Relaxed structures from a DFT study of the intrinsic stacking fault on (111) in a random zinc-blende Ga0.25Al0.75Sb alloy

They can include metastable forms and reference structures, such as a clean host or a free molecule. Learned potentials proposed many of the starting structures, and made any amorphous part.

The alloy (54 Al, 18 Ga and 72 Sb atoms), relaxed in r2SCAN:
144
Lattice="13.0839 -7.554 0 0 15.1079 0 -2.1806 1.259 21.3991" pbc="T T T"
Al 2.178 6.302 0.446
Ga 10.911 6.292 0.449
Ga 0.001 10.075 0.445
Al 2.178 13.84 0.445
Al 8.722 -5.031 0.46
Ga 6.547 -1.261 0.463
Al 10.898 -1.25 0.454
Al -0.004 2.515 0.451
Al 4.37 2.515 0.458
Al 8.723 2.516 0.463
Al 6.549 6.291 0.459
Al 4.359 10.077 0.453
Sb 2.182 -1.258 3.13
Sb 6.552 -1.265 3.135
Sb 10.894 -1.249 3.139
Sb -0.005 2.519 3.136
Sb 4.372 2.52 3.142
Sb 8.714 2.51 3.148
Sb 2.177 6.299 3.13
Sb 6.539 6.278 3.143
Sb 10.901 6.296 3.122
Sb 0.005 10.075 3.121
Sb 4.371 10.078 3.138
Sb 8.708 10.077 3.143
Ga 6.539 -3.77 4.033
Al 10.893 -3.771 4.03
Al 4.367 -0.004 4.026
Ga 8.716 -0.003 4.03
Al 2.182 3.778 4.026
Ga 6.544 3.769 4.038
Al 10.905 3.777 4.021
Al -0.002 7.561 4.025
Al 4.36 7.555 4.03
Al 8.717 7.551 4.023
Al 2.185 11.333 4.029
Al -0.002 15.105 4.026
Sb 6.528 -3.77 6.694
Sb 10.902 -3.776 6.701
Sb 4.361 -0.014 6.698
Sb 8.728 0.001 6.69
Sb 2.178 3.77 6.699
Sb 6.542 3.774 6.696
Sb 10.92 3.786 6.696
Sb 0.011 7.564 6.699
Sb 4.35 7.561 6.703
Sb 8.719 7.555 6.695
Sb 2.182 11.333 6.707
Sb -0.003 15.097 6.7
Al 8.715 -2.518 7.584
Al 2.181 1.246 7.59
Al 6.543 1.249 7.584
Al 10.91 1.266 7.582
Al 0.002 5.041 7.589
Al 4.357 5.038 7.584
Al 8.728 5.035 7.582
Ga 2.18 8.823 7.59
Al 6.536 8.818 7.586
Al 10.9 8.81 7.592
Ga 0.012 12.589 7.592
Ga 4.357 12.589 7.593
Sb 2.185 8.814 10.25
Sb 0.011 12.597 10.25
Sb 4.367 -2.508 10.256
Sb 8.712 -2.522 10.26
Sb 6.549 1.246 10.259
Sb 2.182 1.25 10.262
Sb 10.904 1.257 10.255
Sb -0.002 5.033 10.261
Sb 4.366 5.031 10.256
Sb 8.725 5.029 10.256
Sb 6.551 8.817 10.261
Sb 10.893 8.817 10.264
Ga 8.719 -5.031 11.146
Ga 2.187 -1.26 11.137
Ga 6.543 -1.261 11.149
Al 2.182 6.294 11.144
Al 10.905 6.293 11.147
Al 0.002 10.076 11.139
Al 4.365 10.078 11.143
Al 10.895 -1.262 11.152
Al -0.003 2.512 11.15
Al 4.368 2.51 11.15
Al 8.725 2.512 11.154
Al 6.547 6.293 11.15
Sb 2.183 -1.255 13.802
Sb 6.551 -1.251 13.811
Sb 10.89 -1.254 13.824
Sb -0.001 2.517 13.821
Sb 4.372 2.528 13.821
Sb 8.724 2.519 13.83
Sb 2.172 6.302 13.818
Sb 6.542 6.284 13.824
Sb 10.903 6.279 13.82
Sb -0.011 10.079 13.814
Sb 4.356 10.075 13.816
Sb 8.72 10.067 13.807
Al 6.543 -3.774 14.699
Al 10.896 -3.779 14.707
Al 4.366 0.005 14.698
Ga 8.721 0.008 14.709
Al 2.183 3.781 14.708
Ga 6.55 3.774 14.711
Ga 10.9 3.771 14.714
Al 8.726 7.547 14.706
Al -0.014 7.562 14.711
Al 4.36 7.552 14.708
Al 2.171 11.338 14.705
Al -0.003 15.101 14.707
Sb 6.541 -3.774 17.375
Sb 10.902 -3.793 17.38
Sb 4.362 0 17.371
Sb 8.731 0.003 17.371
Sb 2.179 3.776 17.38
Sb 6.548 3.781 17.371
Sb 10.911 3.772 17.374
Sb -0.01 7.556 17.383
Sb 4.361 7.56 17.379
Sb 8.732 7.558 17.379
Sb 2.172 11.34 17.378
Sb -0.004 15.098 17.383
Al 4.357 -2.513 18.274
Al 8.727 -2.52 18.272
Al 2.181 1.254 18.278
Al 6.544 1.261 18.267
Ga 10.902 1.266 18.264
Al -0.006 5.032 18.275
Al 4.363 5.038 18.269
Al 8.732 5.038 18.273
Al 2.173 8.819 18.274
Al 6.548 8.815 18.277
Ga 10.906 8.803 18.273
Ga -0.008 12.586 18.27
Sb 10.897 1.271 20.942
Sb 10.899 8.808 20.946
Sb -0.009 12.581 20.944
Sb 4.361 -2.509 20.958
Sb 8.722 -2.512 20.955
Sb 2.19 1.25 20.962
Sb 6.532 1.258 20.955
Sb 0.001 5.032 20.957
Sb 4.367 5.035 20.954
Sb 8.728 5.037 20.961
Sb 2.187 8.815 20.956
Sb 6.552 8.811 20.962

The alloy (54 Al, 18 Ga and 72 Sb atoms), relaxed in r2SCAN:
144
Lattice="13.0839 -7.554 0 0 15.1079 0 0 -2.518 21.3991" pbc="T T T"
Al 2.176 -1.263 0.446
Ga 0.005 10.066 0.443
Ga 8.726 -5.037 0.465
Al 13.079 -5.03 0.455
Al 6.55 -1.263 0.458
Al 10.901 -1.26 0.458
Al 4.363 2.524 0.452
Al 8.729 2.513 0.459
Ga 2.175 6.304 0.451
Al 6.543 6.3 0.457
Al 10.905 6.299 0.452
Al 4.357 10.065 0.451
Sb 8.732 -5.042 3.136
Sb 13.074 -5.028 3.14
Sb 2.175 -1.258 3.132
Sb 6.553 -1.257 3.142
Sb 10.895 -1.266 3.145
Sb 4.361 2.521 3.135
Sb 8.72 2.501 3.143
Sb 13.081 2.518 3.118
Sb 2.182 6.3 3.125
Sb 6.554 6.3 3.14
Sb 10.892 6.299 3.138
Sb 4.362 10.074 3.134
Al 13.075 -7.55 4.03
Al 6.548 -3.781 4.028
Ga 10.897 -3.78 4.029
Al 4.363 0 4.026
Ga 8.725 -0.009 4.037
Al 2.179 3.783 4.024
Al 6.543 3.777 4.034
Al 10.898 3.774 4.02
Al 0 7.555 4.023
Al 4.366 7.556 4.029
Ga 8.723 7.561 4.032
Al 2.176 11.328 4.024
Sb 6.542 -3.791 6.699
Sb 10.909 -3.776 6.689
Sb -0.001 -0.001 6.701
Sb 4.359 -0.008 6.699
Sb 8.723 -0.003 6.695
Sb 2.192 3.786 6.698
Sb 6.532 3.783 6.705
Sb 10.9 3.778 6.693
Sb 0.016 7.563 6.698
Sb 4.363 7.556 6.707
Sb 8.71 7.56 6.693
Sb 2.177 11.32 6.699
Al 10.895 -6.294 7.583
Al 4.36 -2.532 7.59
Al 8.724 -2.527 7.584
Al 2.183 1.263 7.588
Al 6.537 1.26 7.584
Al 10.908 1.259 7.582
Al 0.007 5.043 7.582
Ga 4.361 5.047 7.59
Al 8.718 5.041 7.587
Al 13.08 5.032 7.592
Ga 2.192 8.813 7.591
Ga 6.538 8.812 7.592
Sb 4.364 5.04 10.25
Sb 2.19 8.824 10.25
Sb 10.89 -6.296 10.259
Sb 4.36 -2.524 10.262
Sb 8.728 -2.527 10.26
Sb 2.177 1.259 10.26
Sb 6.545 1.257 10.256
Sb 10.904 1.256 10.256
Sb -0.001 5.037 10.255
Sb 8.73 5.044 10.261
Sb 13.072 5.043 10.264
Sb 6.546 8.826 10.256
Ga 8.722 -5.036 11.149
Al 4.361 2.519 11.144
Al 2.181 6.302 11.139
Al 6.544 6.303 11.143
Ga 10.898 6.302 11.146
Al 0 10.072 11.147
Ga 4.367 10.072 11.137
Al 13.075 -5.037 11.151
Al 2.176 -1.262 11.151
Al 6.547 -1.266 11.151
Al 10.904 -1.262 11.154
Al 8.726 2.518 11.15
Sb 8.734 -5.031 13.811
Sb 13.072 -5.034 13.823
Sb 2.181 -1.263 13.821
Sb 6.554 -1.254 13.822
Sb 10.906 -1.262 13.83
Sb 4.355 2.522 13.818
Sb 8.724 2.505 13.823
Sb 2.171 6.299 13.815
Sb 6.538 6.295 13.816
Sb 10.903 6.286 13.806
Sb 0.001 10.052 13.821
Sb 4.366 10.072 13.802
Al 13.079 -7.558 14.708
Al 6.548 -3.775 14.7
Ga 10.904 -3.772 14.71
Al 4.365 0.002 14.709
Ga 8.731 -0.005 14.709
Ga 13.082 -0.01 14.715
Al 2.168 3.783 14.709
Al 6.542 3.773 14.708
Al 10.908 3.767 14.707
Al 4.354 7.559 14.706
Al 8.726 7.555 14.697
Al 2.179 11.321 14.706
Sb 6.542 -3.779 17.374
Sb 10.914 -3.775 17.372
Sb -0.001 -0.013 17.381
Sb 4.358 0.002 17.38
Sb 8.727 0.005 17.369
Sb 2.17 3.78 17.38
Sb 6.54 3.784 17.379
Sb 10.912 3.782 17.38
Sb 0.008 7.548 17.376
Sb 4.352 7.564 17.381
Sb 8.722 7.559 17.371
Sb 2.176 11.321 17.381
Al 10.905 -6.298 18.274
Al 4.358 -2.521 18.275
Al 8.728 -2.515 18.263
Al 2.174 1.261 18.277
Al 6.543 1.262 18.27
Al 10.912 1.259 18.271
Ga 0.002 5.041 18.269
Al 4.35 5.041 18.275
Al 8.727 5.043 18.274
Ga 2.172 8.809 18.271
Al 6.541 8.813 18.278
Ga 0.005 12.583 18.271
Sb 8.725 -2.518 20.949
Sb 0.002 5.037 20.948
Sb 2.174 8.806 20.945
Sb 0.001 12.595 20.946
Sb 10.893 -6.296 20.959
Sb 4.363 -2.521 20.957
Sb 2.177 1.272 20.96
Sb 6.551 1.262 20.954
Sb 10.912 1.255 20.957
Sb 4.353 5.029 20.957
Sb 8.723 5.047 20.958
Sb 6.549 8.804 20.962

The alloy (54 Al, 18 Ga and 72 Sb atoms), relaxed in r2SCAN:
144
Lattice="13.0839 -7.554 0 0 15.1079 0 2.1806 1.259 21.3993" pbc="T T T"
Ga 2.182 13.843 0.444
Al 13.083 -5.032 0.454
Al 6.54 -1.266 0.455
Ga 10.908 -1.258 0.457
Al 4.359 2.515 0.456
Al 8.73 2.513 0.457
Al 13.082 2.514 0.453
Al 2.173 6.303 0.454
Al 6.543 6.301 0.451
Al 10.91 6.291 0.453
Ga 4.358 10.08 0.453
Al 8.722 10.078 0.459
Sb 13.07 -5.033 3.139
Sb 6.545 -1.257 3.137
Sb 10.913 -1.264 3.131
Sb 4.358 2.521 3.139
Sb 8.734 2.52 3.141
Sb 13.076 2.509 3.142
Sb 2.168 6.305 3.139
Sb 6.542 6.298 3.134
Sb 10.902 6.278 3.139
Sb 4.364 10.077 3.126
Sb 8.735 10.078 3.142
Sb 2.176 13.849 3.118
Ga 10.903 -3.768 4.031
Al 4.357 -0.004 4.025
Al 8.731 -0.004 4.028
Ga 13.076 -0.002 4.029
Al 2.17 3.782 4.029
Al 6.546 3.778 4.029
Ga 10.907 3.769 4.034
Al 4.36 7.56 4.024
Al 8.725 7.554 4.032
Al 13.079 7.551 4.022
Al 2.18 11.332 4.022
Al 6.547 11.333 4.031
Sb 10.89 -3.769 6.693
Sb 4.358 -0.011 6.7
Sb 8.724 -0.014 6.7
Sb 13.089 0.001 6.689
Sb 2.179 3.778 6.701
Sb 6.541 3.769 6.701
Sb 10.904 3.774 6.693
Sb 4.373 7.563 6.698
Sb 8.713 7.561 6.704
Sb 13.08 7.555 6.694
Sb 2.197 11.34 6.697
Sb 6.544 11.333 6.708
Ga 8.718 -2.519 7.593
Al 13.076 -2.517 7.584
Al 6.541 1.245 7.59
Al 2.177 1.256 7.592
Al 10.904 1.251 7.584
Al 4.363 5.04 7.588
Al 8.72 5.037 7.585
Al 13.089 5.035 7.582
Al 2.188 8.819 7.581
Ga 6.542 8.823 7.59
Al 10.898 8.819 7.586
Ga 4.372 12.589 7.592
Sb 6.543 8.814 10.25
Sb 8.725 -2.508 10.256
Sb 13.069 -2.521 10.259
Sb 10.907 1.247 10.26
Sb 2.166 1.263 10.264
Sb 6.539 1.25 10.262
Sb 4.356 5.033 10.26
Sb 8.724 5.031 10.257
Sb 13.082 5.03 10.255
Sb 2.178 8.811 10.255
Sb 10.908 8.818 10.26
Sb 4.369 12.597 10.25
Ga 13.077 -5.03 11.146
Ga 6.546 -1.26 11.137
Ga 10.901 -1.261 11.149
Al 6.541 6.294 11.144
Al 4.36 10.076 11.139
Al 8.724 10.078 11.144
Al 2.179 13.847 11.147
Al 4.355 2.512 11.151
Al 8.726 2.509 11.15
Al 13.084 2.513 11.154
Al 2.171 6.292 11.152
Al 10.906 6.294 11.151
Sb 13.085 -5.041 13.806
Sb 6.549 -1.255 13.803
Sb 10.915 -1.251 13.811
Sb 4.363 2.517 13.822
Sb 8.736 2.527 13.821
Sb 13.089 2.52 13.83
Sb 2.172 6.3 13.824
Sb 6.537 6.302 13.818
Sb 10.907 6.285 13.824
Sb 4.354 10.079 13.814
Sb 8.721 10.075 13.817
Sb 2.184 13.832 13.82
Al 10.908 -3.774 14.698
Al 4.361 -0.008 14.707
Al 8.731 0.005 14.701
Ga 13.086 0.008 14.706
Al 2.177 3.775 14.708
Al 6.547 3.781 14.708
Ga 10.913 3.773 14.71
Al 13.091 7.547 14.706
Al 4.351 7.563 14.711
Al 8.724 7.552 14.709
Ga 2.182 11.324 14.717
Al 6.535 11.338 14.704
Sb 10.902 -3.772 17.373
Sb 4.356 -0.011 17.383
Sb 8.723 0 17.375
Sb 13.091 0.002 17.368
Sb 2.179 3.761 17.382
Sb 6.539 3.777 17.379
Sb 10.906 3.779 17.37
Sb 4.351 7.557 17.383
Sb 8.719 7.56 17.381
Sb 13.095 7.559 17.378
Sb 2.192 11.325 17.377
Sb 6.531 11.34 17.378
Al 8.717 -2.518 18.274
Al 13.087 -2.518 18.272
Ga 2.187 1.249 18.276
Al 6.537 1.255 18.276
Al 10.909 1.259 18.268
Al 4.355 5.034 18.276
Al 8.722 5.037 18.271
Al 13.091 5.036 18.266
Ga 2.177 8.815 18.264
Al 6.532 8.822 18.277
Al 10.909 8.817 18.273
Ga 4.358 12.588 18.277
Sb 2.17 8.81 20.943
Sb 8.715 -2.525 20.957
Sb 13.082 -2.507 20.957
Sb 2.19 1.256 20.95
Sb 6.537 1.254 20.958
Sb 10.91 1.25 20.956
Sb 4.363 5.04 20.958
Sb 8.725 5.033 20.955
Sb 13.087 5.035 20.95
Sb 6.538 8.827 20.96
Sb 10.911 8.818 20.956
Sb 4.365 12.589 20.953

The alloy (54 Al, 18 Ga and 72 Sb atoms), relaxed in r2SCAN:
144
Lattice="13.0839 -7.554 0 0 15.1079 0 0 -2.518 21.3992" pbc="T T T"
Al 10.897 -6.294 0.439
Al 4.362 -2.52 0.435
Ga 8.727 -2.513 0.442
Al 13.081 -2.515 0.437
Al 2.18 1.253 0.435
Al 6.549 1.255 0.442
Al 10.909 1.258 0.438
Al 4.359 5.039 0.437
Al 8.727 5.043 0.441
Ga 2.173 8.816 0.424
Al 6.542 8.818 0.442
Ga 0.002 12.585 0.424
Sb 10.892 -6.287 3.125
Sb 4.363 -2.524 3.118
Sb 8.73 -2.513 3.117
Sb 13.075 -2.523 3.122
Sb 2.182 1.256 3.119
Sb 6.555 1.256 3.126
Sb 10.896 1.257 3.122
Sb 4.36 5.033 3.12
Sb 13.082 5.036 3.101
Sb 8.722 5.055 3.124
Sb 2.178 8.808 3.102
Sb 6.55 8.809 3.124
Al 13.079 -7.554 4.013
Al 6.549 -3.78 4.019
Ga 10.897 -3.774 4.014
Al 4.367 -0.005 4.019
Ga 8.729 -0.006 4.017
Al 13.081 -0.002 4.018
Al 2.178 3.775 4.02
Al 6.546 3.782 4.023
Al 10.9 3.782 4.011
Al 4.363 7.554 4.017
Ga 8.722 7.564 4.028
Al 2.177 11.325 4.008
Sb 6.543 -3.791 6.702
Sb 10.91 -3.773 6.687
Sb -0.001 -0.003 6.697
Sb 4.36 -0.011 6.702
Sb 8.724 -0.003 6.69
Sb 2.194 3.782 6.704
Sb 6.53 3.786 6.706
Sb 10.897 3.782 6.695
Sb 0.017 7.563 6.702
Sb 4.362 7.557 6.708
Sb 8.707 7.562 6.699
Sb 2.177 11.316 6.697
Al 10.896 -6.294 7.583
Al 4.359 -2.535 7.594
Al 8.725 -2.526 7.586
Al 2.183 1.259 7.592
Al 6.539 1.26 7.585
Al 10.908 1.26 7.584
Al 0.008 5.041 7.587
Ga 4.36 5.047 7.597
Al 8.716 5.043 7.593
Al 13.081 5.03 7.594
Ga 2.192 8.812 7.599
Ga 6.535 8.813 7.601
Sb 10.892 -6.297 10.259
Sb 4.36 -2.526 10.267
Sb 8.729 -2.528 10.261
Sb 2.177 1.254 10.264
Sb 6.546 1.254 10.257
Sb 10.902 1.254 10.257
Sb -0.001 5.034 10.26
Sb 4.364 5.038 10.256
Sb 8.729 5.041 10.267
Sb 13.072 5.04 10.266
Sb 2.19 8.822 10.256
Sb 6.545 8.824 10.262
Al 4.361 2.516 11.145
Al 13.082 2.517 11.149
Al 2.181 6.3 11.144
Al 6.544 6.302 11.149
Ga 10.899 6.302 11.148
Ga 4.366 10.072 11.143
Ga 8.724 -5.036 11.15
Al 13.075 -5.039 11.155
Al 2.176 -1.265 11.156
Al 6.547 -1.267 11.152
Al 10.904 -1.263 11.157
Al 8.726 2.517 11.155
Sb 8.735 -5.026 13.813
Sb 13.073 -5.031 13.827
Sb 2.18 -1.259 13.827
Sb 10.906 -1.257 13.833
Sb 6.554 -1.248 13.824
Sb 4.355 2.526 13.819
Sb 8.723 2.508 13.828
Sb 2.172 6.304 13.819
Sb 6.537 6.299 13.822
Sb 10.903 6.291 13.808
Sb 0.001 10.057 13.822
Sb 4.366 10.078 13.807
Al 13.077 -7.556 14.713
Al 6.549 -3.771 14.7
Ga 10.905 -3.768 14.711
Al 4.365 0.005 14.71
Ga 8.732 -0.003 14.716
Ga 13.082 -0.006 14.717
Al 2.169 3.786 14.712
Al 6.541 3.776 14.712
Al 10.908 3.77 14.707
Al 4.353 7.563 14.711
Al 8.726 7.559 14.699
Al 2.178 11.323 14.711
Sb 13.081 -7.574 17.388
Sb 6.543 -3.779 17.374
Sb 10.915 -3.777 17.374
Sb 4.359 -0.001 17.381
Sb 8.727 0.001 17.377
Sb 2.171 3.777 17.383
Sb 6.537 3.781 17.384
Sb 10.913 3.78 17.38
Sb 0.009 7.546 17.377
Sb 4.352 7.564 17.387
Sb 8.722 7.556 17.374
Sb 2.174 11.318 17.387
Al 10.904 -6.297 18.271
Al 4.358 -2.523 18.271
Al 8.728 -2.522 18.264
Al 2.173 1.255 18.272
Al 6.542 1.259 18.269
Al 10.913 1.26 18.267
Ga 0.003 5.039 18.264
Al 4.349 5.044 18.274
Al 8.726 5.038 18.268
Ga 2.171 8.807 18.273
Al 6.542 8.816 18.274
Ga 0.004 12.576 18.275
Sb 10.896 -6.288 20.944
Sb 4.365 -2.519 20.942
Sb 8.729 -2.524 20.939
Sb 2.177 1.256 20.942
Sb 6.547 1.26 20.943
Sb 10.908 1.261 20.941
Sb 0.005 5.039 20.93
Sb 4.354 5.046 20.945
Sb 8.719 5.04 20.938
Sb 13.081 5.027 20.937
Sb 2.175 8.808 20.935
Sb 6.553 8.82 20.946

The alloy (54 Al, 18 Ga and 72 Sb atoms), relaxed in r2SCAN:
144
Lattice="13.0839 -7.554 0 0 15.1079 0 2.1806 1.259 21.3992" pbc="T T T"
Ga 8.726 -2.517 0.437
Al 13.079 -2.512 0.439
Al 2.178 1.251 0.434
Al 6.546 1.255 0.438
Al 10.914 1.26 0.438
Al 4.358 5.038 0.437
Al 8.73 5.038 0.442
Ga 13.084 5.029 0.429
Ga 2.169 8.814 0.429
Al 6.539 8.819 0.441
Al 10.9 8.815 0.436
Al 4.36 12.587 0.436
Sb 8.73 -2.519 3.112
Sb 13.073 -2.508 3.125
Sb 2.179 1.257 3.117
Sb 6.547 1.254 3.12
Sb 10.915 1.264 3.124
Sb 4.363 5.033 3.12
Sb 8.736 5.034 3.126
Sb 13.076 5.035 3.107
Sb 2.169 8.804 3.107
Sb 6.541 8.812 3.122
Sb 10.903 8.831 3.121
Sb 4.36 12.585 3.119
Ga 10.899 -3.765 4.019
Al 4.362 -0.004 4.02
Al 8.733 -0.003 4.018
Ga 13.082 0.003 4.017
Al 2.174 3.779 4.018
Al 6.55 3.774 4.019
Ga 10.912 3.774 4.014
Al 4.357 7.554 4.015
Al 8.727 7.56 4.023
Al 13.078 7.556 4.012
Al 2.174 11.325 4.011
Al 6.548 11.331 4.02
Sb 10.886 -3.768 6.693
Sb 4.36 -0.013 6.705
Sb 8.724 -0.015 6.701
Sb 13.093 0.003 6.689
Sb 2.18 3.775 6.7
Sb 6.542 3.767 6.702
Sb 10.905 3.776 6.688
Sb 4.372 7.561 6.7
Sb 8.71 7.564 6.706
Sb 13.076 7.555 6.695
Sb 2.195 11.338 6.698
Sb 6.547 11.335 6.71
Ga 8.719 -2.518 7.603
Al 13.075 -2.517 7.583
Al 6.543 1.244 7.597
Al 2.176 1.253 7.594
Al 10.906 1.252 7.583
Al 4.363 5.038 7.592
Al 8.721 5.038 7.585
Al 13.088 5.035 7.586
Al 2.189 8.819 7.589
Ga 6.54 8.824 7.596
Al 10.896 8.821 7.592
Ga 4.372 12.587 7.596
Sb 8.727 -2.506 10.264
Sb 13.071 -2.52 10.259
Sb 10.909 1.249 10.26
Sb 2.168 1.264 10.266
Sb 6.542 1.251 10.268
Sb 4.358 5.033 10.264
Sb 8.727 5.032 10.257
Sb 13.084 5.031 10.259
Sb 2.18 8.811 10.261
Sb 6.544 8.815 10.255
Sb 10.91 8.819 10.265
Sb 4.37 12.598 10.254
Ga 13.079 -5.029 11.149
Ga 6.546 -1.26 11.142
Al 6.542 6.293 11.146
Al 4.362 10.077 11.145
Al 8.724 10.078 11.149
Al 2.18 13.848 11.149
Ga 10.904 -1.259 11.151
Al 4.356 2.512 11.155
Al 8.729 2.511 11.153
Al 13.084 2.514 11.157
Al 2.171 6.292 11.155
Al 10.906 6.294 11.154
Sb 13.081 -5.043 13.808
Sb 6.544 -1.257 13.807
Sb 10.913 -1.252 13.813
Sb 4.359 2.514 13.826
Sb 8.733 2.526 13.824
Sb 13.085 2.517 13.833
Sb 2.167 6.296 13.827
Sb 6.533 6.299 13.82
Sb 10.902 6.282 13.828
Sb 4.351 10.078 13.819
Sb 8.716 10.073 13.822
Sb 2.18 13.83 13.822
Al 10.905 -3.775 14.699
Al 4.357 -0.01 14.71
Al 8.729 0.004 14.7
Ga 13.084 0.007 14.711
Al 2.173 3.772 14.713
Al 6.544 3.779 14.71
Ga 10.911 3.772 14.716
Al 13.087 7.545 14.707
Al 4.348 7.56 14.712
Al 8.72 7.55 14.712
Ga 2.178 11.323 14.717
Al 6.532 11.338 14.712
Sb 10.904 -3.772 17.374
Sb 4.357 -0.011 17.387
Sb 8.726 0.002 17.374
Sb 13.097 0.004 17.373
Sb 2.18 3.76 17.388
Sb 6.541 3.779 17.382
Sb 10.909 3.781 17.377
Sb 4.354 7.556 17.383
Sb 8.719 7.562 17.384
Sb 13.095 7.561 17.38
Sb 2.192 11.326 17.377
Sb 6.533 11.344 17.387
Al 8.724 -2.512 18.272
Al 13.086 -2.517 18.269
Ga 2.186 1.247 18.275
Al 6.54 1.256 18.27
Al 10.911 1.259 18.265
Al 4.355 5.034 18.273
Al 8.724 5.039 18.269
Al 13.096 5.04 18.266
Ga 2.185 8.819 18.262
Al 6.531 8.823 18.275
Al 10.908 8.817 18.27
Ga 4.352 12.587 18.276
Sb 8.731 -2.511 20.944
Sb 13.078 -2.512 20.941
Sb 2.178 1.247 20.936
Sb 6.544 1.256 20.94
Sb 10.912 1.254 20.941
Sb 4.356 5.033 20.944
Sb 8.727 5.037 20.942
Sb 13.089 5.037 20.94
Sb 2.186 8.815 20.928
Sb 6.531 8.822 20.946
Sb 10.899 8.815 20.942
Sb 4.354 12.583 20.938

The alloy (54 Al, 18 Ga and 72 Sb atoms), relaxed in r2SCAN:
144
Lattice="13.0839 -7.554 0 0 15.1079 0 -2.1806 1.259 21.3992" pbc="T T T"
Ga 8.719 -2.513 0.443
Al 2.181 1.251 0.435
Al 6.549 1.257 0.442
Al 10.909 1.258 0.438
Al 0 5.04 0.434
Al 4.362 5.037 0.441
Al 8.725 5.038 0.441
Ga 2.173 8.816 0.424
Al 6.539 8.823 0.444
Al 10.901 8.812 0.433
Ga 0.004 12.585 0.424
Al 4.364 12.586 0.437
Sb 4.368 -2.522 3.121
Sb 8.711 -2.51 3.118
Sb 2.185 1.252 3.118
Sb 6.551 1.264 3.127
Sb 10.896 1.251 3.122
Sb 0.003 5.037 3.118
Sb 4.374 5.031 3.125
Sb 8.715 5.035 3.124
Sb 2.176 8.811 3.102
Sb 6.542 8.83 3.126
Sb 10.902 8.812 3.116
Sb 0.001 12.586 3.102
Ga 6.541 -3.766 4.022
Al 10.899 -3.773 4.013
Al 4.37 -0.005 4.023
Ga 8.719 0 4.016
Al 2.186 3.772 4.018
Ga 6.548 3.773 4.023
Al 10.902 3.775 4.015
Al 0 7.555 4.018
Al 4.361 7.56 4.015
Al 8.718 7.559 4.019
Al 2.183 11.327 4.013
Al 0 15.101 4.014
Sb 6.527 -3.768 6.695
Sb 10.901 -3.777 6.697
Sb 4.361 -0.015 6.704
Sb 8.731 0.003 6.688
Sb 2.179 3.765 6.701
Sb 6.543 3.775 6.693
Sb 10.92 3.787 6.7
Sb 0.014 7.561 6.702
Sb 4.346 7.564 6.701
Sb 8.714 7.559 6.7
Sb 2.182 11.331 6.705
Sb -0.002 15.093 6.701
Al 8.714 -2.516 7.585
Al 2.179 1.243 7.597
Al 6.544 1.251 7.586
Al 10.913 1.266 7.586
Al 0.002 5.037 7.591
Al 4.357 5.038 7.584
Al 8.728 5.037 7.586
Ga 2.179 8.824 7.599
Al 6.531 8.82 7.591
Al 10.9 8.809 7.593
Ga 0.013 12.588 7.599
Ga 4.354 12.588 7.6
Sb 4.364 -2.507 10.262
Sb 8.71 -2.521 10.26
Sb 6.548 1.249 10.261
Sb 2.179 1.252 10.269
Sb 10.902 1.257 10.259
Sb -0.004 5.033 10.263
Sb 4.364 5.033 10.257
Sb 8.722 5.031 10.259
Sb 2.183 8.815 10.257
Sb 6.547 8.819 10.265
Sb 10.891 8.818 10.265
Sb 0.009 12.598 10.255
Ga 8.718 -5.03 11.148
Ga 2.186 -1.26 11.142
Al 2.18 6.293 11.146
Al 10.903 6.294 11.149
Al 0 10.077 11.145
Al 4.363 10.079 11.15
Ga 6.543 -1.26 11.15
Al 10.894 -1.262 11.155
Al -0.006 2.513 11.156
Al 4.367 2.511 11.152
Al 8.724 2.514 11.157
Al 6.545 6.294 11.154
Sb 2.187 -1.257 13.807
Sb 6.556 -1.252 13.813
Sb 10.894 -1.257 13.827
Sb 0.001 2.515 13.827
Sb 4.376 2.526 13.824
Sb 8.727 2.517 13.833
Sb 2.176 6.299 13.82
Sb 6.544 6.282 13.828
Sb 10.906 6.277 13.822
Sb -0.007 10.078 13.819
Sb 4.359 10.073 13.823
Sb 8.724 10.064 13.808
Al 6.547 -3.775 14.7
Al 10.898 -3.781 14.714
Al 4.37 0.004 14.7
Ga 8.725 0.007 14.711
Al 2.185 3.779 14.71
Ga 6.553 3.772 14.716
Ga 10.903 3.769 14.718
Al 8.728 7.545 14.707
Al -0.011 7.56 14.713
Al 4.361 7.55 14.712
Al 2.174 11.337 14.712
Al -0.001 15.098 14.71
Sb 6.54 -3.772 17.374
Sb 10.898 -3.793 17.389
Sb 4.36 0.002 17.373
Sb 8.732 0.004 17.374
Sb 2.176 3.778 17.381
Sb 6.545 3.781 17.377
Sb 10.91 3.773 17.377
Sb -0.012 7.557 17.384
Sb 4.354 7.562 17.384
Sb 8.729 7.561 17.381
Sb 2.169 11.344 17.387
Sb -0.007 15.098 17.386
Al 4.36 -2.512 18.271
Al 8.721 -2.517 18.272
Al 2.176 1.256 18.272
Al 6.546 1.258 18.264
Ga 10.904 1.266 18.263
Al -0.008 5.034 18.272
Al 4.36 5.039 18.267
Al 8.731 5.04 18.268
Al 2.167 8.823 18.276
Al 6.543 8.817 18.27
Ga 10.906 8.801 18.273
Ga -0.011 12.587 18.274
Sb 4.37 -2.511 20.942
Sb 8.714 -2.51 20.945
Sb 2.186 1.257 20.943
Sb 6.548 1.253 20.94
Sb 10.908 1.263 20.928
Sb -0.001 5.032 20.943
Sb 4.366 5.035 20.94
Sb 8.728 5.038 20.942
Sb 2.173 8.821 20.948
Sb 6.536 8.815 20.942
Sb 10.903 8.802 20.934
Sb -0.004 12.585 20.935
